Relaxed point defects in ScNi3As2 (C2/m)

Each is one defect in a periodic cell, named by the atoms that it adds and removes. Nearby atoms may have rearranged, and its site needn't be the most stable one. Unless it was free, the lattice is the bulk crystal's, which may come from another functional.

One interstitial Ne atom (As24NeNi36Sc12), relaxed in r2SCAN with the lattice free:
73
Lattice="-7.6051 5.6341 -0.0032 -2.6279 3.7536 8.874 10.2354 5.6399 -8.8755" pbc="T T T"
Ni 7.407 7.549 -8.647
Ni 3.958 9.344 -7.121
As 1.447 9.36 -6.992
Sc 6.961 5.633 -6.432
Ni 2.572 11.288 -6.448
Ni 2.504 7.436 -6.035
Ni 4.942 7.519 -5.445
As 3.611 5.625 -4.821
As 3.554 9.34 -4.803
Ni 1.368 5.732 -4.411
Ni 1.34 8.843 -4.43
Ne 1.342 11.264 -4.444
As 6.73 7.555 -4.086
As -0.881 9.333 -4.086
Ni 5.478 5.627 -3.544
Ni -2.26 7.492 -3.469
Ni 5.343 9.375 -3.443
Ni 0.175 7.44 -2.811
Sc 3.186 3.756 -2.71
Sc 3.2 7.477 -2.659
Sc 3.324 11.262 -2.455
Ni 0.107 11.241 -2.445
As 1.193 1.921 -1.881
As 1.201 5.591 -1.871
As 1.236 9.331 -1.868
As 1.232 13.169 -1.899
Ni 6.326 7.55 -1.768
Ni -1.299 9.312 -1.779
Ni -1.262 5.627 -1.749
As 4.977 5.603 -1.262
As -2.638 3.791 -1.19
As -2.67 7.496 -1.201
As 5.007 9.379 -1.147
Ni 2.856 5.596 -0.288
Ni -4.782 7.497 -0.265
Ni 2.878 9.345 -0.241
Sc 0.053 3.761 -0.016
Sc -0.004 7.493 0.003
Sc -0.075 11.245 0.066
Ni 4.802 7.428 0.236
Ni -2.774 9.392 0.249
Ni -2.807 5.659 0.275
As 2.649 11.269 1.133
As -4.929 5.651 1.249
As 2.686 7.464 1.177
As -4.886 9.393 1.185
Ni 1.31 5.628 1.736
Ni 1.316 9.351 1.737
Ni -6.258 7.577 1.763
As -1.187 1.923 1.856
As -1.152 5.663 1.858
As -1.145 9.333 1.868
Sc -3.151 3.779 2.646
Sc -3.108 11.231 2.65
Sc -3.137 7.499 2.697
Ni -0.126 3.814 2.799
Ni -0.271 7.502 3.042
Ni 2.28 7.48 3.45
Ni -5.429 5.628 3.531
Ni -5.296 9.397 3.453
As 0.932 5.626 4.054
As -6.675 7.556 4.07
Ni -1.291 2.411 4.417
Ni -1.319 5.523 4.398
As -3.563 5.63 4.808
As -3.511 9.382 4.807
Ni -4.859 7.528 5.412
Ni -2.308 7.507 5.819
Ni -2.455 3.819 6.022
Sc -7.076 9.411 6.209
Ni -3.895 5.657 7.124
Ni -7.381 7.58 8.625
Sc -10.109 9.397 8.792
